Relaxed structures: Pnma SrCaSn(100) on P21 HfZrO4(001) [ferroelectric hafnia (100)]

1 cell of SrCaSn(100) on 2 of HfZrO4(001), with [010] along [010]; the film is strained by +4.9% and −1.6% in the plane and −1.0% along its normal. The learned potential PET-MAD placed the film on the substrate, for up to three pairs of terminations. DFT then relaxed up to 6 Å on each side of the interface, with the rest of the substrate held and the rest of the film rigid, and the same atoms of each slab alone.

The interface (12 Ca, 16 Hf, 64 O, 12 Sn, 12 Sr and 16 Zr atoms), relaxed in r2SCAN+rVV10:
132
Lattice="0 5.0603 0 -10.0787 0 0 0 0 60.48" pbc="T T F"
O -5.072 1.251 6.995
O -0.033 1.251 6.995
O -7.528 3.938 7.17
O -2.488 3.938 7.17
Zr -6.26 2.526 7.953
Zr -1.22 2.526 7.953
Zr -8.858 0.051 8.103
Zr -3.819 0.051 8.103
O -7.793 1.614 8.806
O -2.753 1.614 8.806
O -5.121 3.786 9.076
O -0.081 3.786 9.076
O -5.163 1.265 9.599
O -0.124 1.265 9.599
O -7.767 4.186 9.924
O -2.727 4.186 9.924
Hf -8.878 2.529 10.531
Hf -3.839 2.529 10.531
Hf -6.219 0.02 10.848
Hf -1.18 0.02 10.848
O -7.251 1.747 11.424
O -2.212 1.747 11.424
O -9.89 3.791 11.833
O -4.85 3.791 11.833
O -9.897 1.266 12.15
O -4.858 1.266 12.15
O -7.185 4.362 12.637
O -2.145 4.362 12.637
Zr -6.22 2.51 13.167
Zr -1.181 2.51 13.167
Zr -8.904 5.04 13.497
Zr -3.864 5.04 13.497
O -7.939 1.832 14.028
O -2.9 1.832 14.028
O -5.237 3.784 14.571
O -0.197 3.784 14.571
O -5.246 1.252 14.74
O -0.206 1.252 14.74
O -7.906 4.335 15.266
O -2.866 4.335 15.266
Hf -8.915 2.516 15.788
Hf -3.876 2.516 15.788
Hf -6.208 5.046 16.123
Hf -1.168 5.046 16.123
O -7.217 1.805 16.645
O -2.177 1.805 16.645
O -9.877 3.782 17.171
O -4.837 3.782 17.171
O -9.886 1.254 17.341
O -4.846 1.254 17.341
O -7.184 4.362 17.883
O -2.144 4.362 17.883
Zr -6.219 2.51 18.414
Zr -1.18 2.51 18.414
Zr -8.902 5.04 18.744
Zr -3.863 5.04 18.744
O -7.938 1.832 19.275
O -2.899 1.832 19.275
O -5.236 3.784 19.817
O -0.196 3.784 19.817
O -5.245 1.252 19.987
O -0.205 1.252 19.987
O -7.905 4.335 20.513
O -2.865 4.335 20.513
Hf -8.914 2.516 21.035
Hf -3.874 2.516 21.035
Hf -6.207 5.046 21.37
Hf -1.167 5.046 21.37
O -7.216 1.805 21.892
O -2.176 1.805 21.892
O -4.863 3.779 22.349
O -9.873 3.815 22.369
O -4.865 1.209 22.738
O -9.905 1.283 22.674
O -7.178 4.348 23.149
O -2.205 4.271 23.109
Zr -6.227 2.561 23.632
Zr -1.241 2.532 23.721
Zr -8.859 0.048 23.973
Zr -3.862 4.922 24.083
O -2.756 1.527 24.632
O -7.806 1.757 24.581
O -4.913 3.374 24.894
O -0.02 3.788 24.909
O -0.105 1.229 25.44
O -2.582 3.952 25.739
O -5.051 0.84 25.922
O -7.597 4.225 25.91
Hf -8.804 2.633 26.235
Hf -3.751 2.379 26.415
Hf -1.155 4.979 26.604
Hf -6.332 5.036 27.222
O -2.376 1.276 27.376
O -7.733 1.534 27.454
O -9.979 3.705 27.542
O -4.977 3.441 27.639
Sr -8.832 2.663 29.528
Ca -4.713 2.849 29.83
Sn -6.7 0.149 30.545
Sn -1.734 2.696 31.271
Ca -0.001 0.165 31.939
Sr -3.728 0.172 32.771
Sr -7.301 2.688 33.258
Ca -1.163 2.693 34.378
Sn -9.361 0.16 35.101
Sn -4.318 2.688 35.274
Ca -6.171 0.167 36.033
Sr -2.269 0.164 37.072
Sr -8.706 2.7 37.471
Ca -4.804 2.695 38.506
Sn -6.653 0.172 39.263
Sn -1.615 2.705 39.444
Ca -9.842 0.168 40.197
Sr -3.667 0.17 41.234
Sr -7.31 2.692 41.634
Ca -1.131 2.7 42.673
Sn -9.361 0.16 43.431
Sn -4.318 2.688 43.605
Ca -6.171 0.167 44.364
Sr -2.269 0.164 45.402
Sr -8.706 2.7 45.802
Ca -4.804 2.695 46.837
Sn -6.653 0.172 47.594
Sn -1.615 2.705 47.775
Ca -9.829 0.173 48.503
Sr -3.627 0.174 49.558
Sr -7.29 2.702 50.024
Ca -0.963 2.704 50.961
Sn -9.291 0.173 51.685
Sn -4.208 2.703 52.153
Ca -6.266 0.173 52.767
Sr -2.255 0.174 53.421

The strained slab of Pnma SrCaSn(100) alone (12 Ca, 12 Sn and 12 Sr atoms), relaxed in r2SCAN+rVV10:
36
Lattice="0 5.0603 0 -10.0787 0 0 0 0 38.4" pbc="T T F"
Sr -8.699 2.657 7.212
Ca -4.691 2.656 7.859
Sn -6.744 0.125 8.482
Sn -1.679 2.656 8.95
Ca -10.023 0.126 9.668
Sr -3.698 0.124 10.611
Sr -7.347 2.654 11.076
Ca -1.15 2.656 12.133
Sn -9.367 0.125 12.867
Sn -4.324 2.654 13.041
Ca -6.177 0.133 13.8
Sr -2.275 0.13 14.838
Sr -8.712 2.666 15.238
Ca -4.81 2.66 16.273
Sn -6.659 0.137 17.03
Sn -1.621 2.671 17.21
Ca -9.848 0.133 17.963
Sr -3.673 0.136 19.001
Sr -7.316 2.658 19.4
Ca -1.137 2.665 20.44
Sn -9.367 0.125 21.198
Sn -4.324 2.654 21.371
Ca -6.177 0.133 22.13
Sr -2.275 0.13 23.169
Sr -8.712 2.666 23.569
Ca -4.81 2.66 24.603
Sn -6.659 0.137 25.36
Sn -1.621 2.671 25.541
Ca -9.835 0.138 26.27
Sr -3.633 0.139 27.324
Sr -7.296 2.667 27.79
Ca -0.969 2.669 28.727
Sn -9.297 0.138 29.452
Sn -4.215 2.668 29.92
Ca -6.272 0.139 30.533
Sr -2.261 0.139 31.188

The interface (12 Ca, 16 Hf, 64 O, 12 Sn, 12 Sr and 16 Zr atoms), relaxed in r2SCAN+rVV10:
132
Lattice="0 5.0603 0 -10.0787 0 0 0 0 60.48" pbc="T T F"
O -10.071 1.216 7.013
O -5.032 1.216 7.013
O -7.593 3.902 7.203
O -2.554 3.902 7.203
Hf -8.872 2.496 7.942
Hf -3.832 2.496 7.942
Hf -6.269 0.032 8.125
Hf -1.23 0.032 8.125
O -7.369 1.572 8.809
O -2.33 1.572 8.809
O -9.978 3.769 9.05
O -4.938 3.769 9.05
O -9.982 1.246 9.597
O -4.943 1.246 9.597
O -7.303 4.206 9.938
O -2.263 4.206 9.938
Zr -6.247 2.51 10.553
Zr -1.208 2.51 10.553
Zr -8.889 0.005 10.845
Zr -3.85 0.005 10.845
O -7.906 1.769 11.434
O -2.867 1.769 11.434
O -5.218 3.786 11.868
O -0.178 3.786 11.868
O -5.236 1.26 12.172
O -0.197 1.26 12.172
O -7.907 4.335 12.651
O -2.868 4.335 12.651
Hf -8.916 2.516 13.173
Hf -3.877 2.516 13.173
Hf -6.209 5.046 13.508
Hf -1.169 5.046 13.508
O -7.218 1.805 14.03
O -2.179 1.805 14.03
O -9.878 3.782 14.556
O -4.838 3.782 14.556
O -9.887 1.254 14.725
O -4.848 1.254 14.725
O -7.185 4.362 15.268
O -2.145 4.362 15.268
Zr -6.22 2.51 15.799
Zr -1.181 2.51 15.799
Zr -8.904 5.04 16.129
Zr -3.864 5.04 16.129
O -7.939 1.832 16.659
O -2.9 1.832 16.659
O -5.237 3.784 17.202
O -0.197 3.784 17.202
O -5.246 1.252 17.372
O -0.206 1.252 17.372
O -7.906 4.335 17.897
O -2.866 4.335 17.897
Hf -8.915 2.516 18.419
Hf -3.876 2.516 18.419
Hf -6.208 5.046 18.755
Hf -1.168 5.046 18.755
O -7.217 1.805 19.277
O -2.177 1.805 19.277
O -9.877 3.782 19.802
O -4.837 3.782 19.802
O -9.886 1.254 19.972
O -4.846 1.254 19.972
O -7.184 4.362 20.515
O -2.144 4.362 20.515
Zr -6.219 2.51 21.045
Zr -1.18 2.51 21.045
Zr -8.902 5.04 21.376
Zr -3.863 5.04 21.376
O -7.938 1.832 21.906
O -2.899 1.832 21.906
O -5.225 3.792 22.397
O -0.195 3.788 22.398
O -0.203 1.25 22.696
O -5.24 1.257 22.663
O -7.883 4.283 23.133
O -2.852 4.318 23.164
Hf -8.933 2.545 23.684
Hf -3.86 2.524 23.682
Hf -1.218 0.033 24.049
Hf -6.219 5.035 23.978
O -7.336 1.675 24.576
O -2.271 1.758 24.637
O -9.922 3.85 24.948
O -4.885 3.773 24.943
O -4.914 1.217 25.33
O -10.015 1.318 25.425
O -7.191 4.24 25.779
O -2.201 4.269 25.87
Zr -6.197 2.526 26.335
Zr -8.823 0.043 26.484
Zr -1.213 2.626 26.505
Zr -3.875 0.016 26.628
O -7.773 1.634 27.253
O -2.703 1.545 27.39
O -4.858 3.55 27.522
O -9.846 3.769 27.54
Sr -8.365 2.713 29.305
Ca -4.021 2.487 29.352
Sn -6.22 0.205 30.474
Sn -1.241 2.627 30.95
Ca -9.538 0.147 31.651
Sr -3.274 0.094 32.456
Sr -6.746 2.681 32.964
Ca -0.664 2.649 34.073
Sn -8.859 0.124 34.811
Sn -3.816 2.652 34.985
Ca -5.668 0.132 35.744
Sr -1.766 0.129 36.782
Sr -8.203 2.665 37.182
Ca -4.301 2.659 38.217
Sn -6.15 0.136 38.974
Sn -1.112 2.67 39.154
Ca -9.339 0.132 39.907
Sr -3.164 0.135 40.945
Sr -6.808 2.657 41.344
Ca -0.628 2.664 42.384
Sn -8.859 0.124 43.142
Sn -3.816 2.652 43.316
Ca -5.668 0.132 44.074
Sr -1.766 0.129 45.113
Sr -8.203 2.665 45.513
Ca -4.301 2.659 46.547
Sn -6.15 0.136 47.304
Sn -1.112 2.67 47.485
Ca -9.326 0.137 48.214
Sr -3.124 0.138 49.269
Sr -6.788 2.666 49.734
Ca -0.46 2.668 50.671
Sn -8.789 0.137 51.396
Sn -3.706 2.667 51.864
Ca -5.763 0.138 52.477
Sr -1.752 0.138 53.132
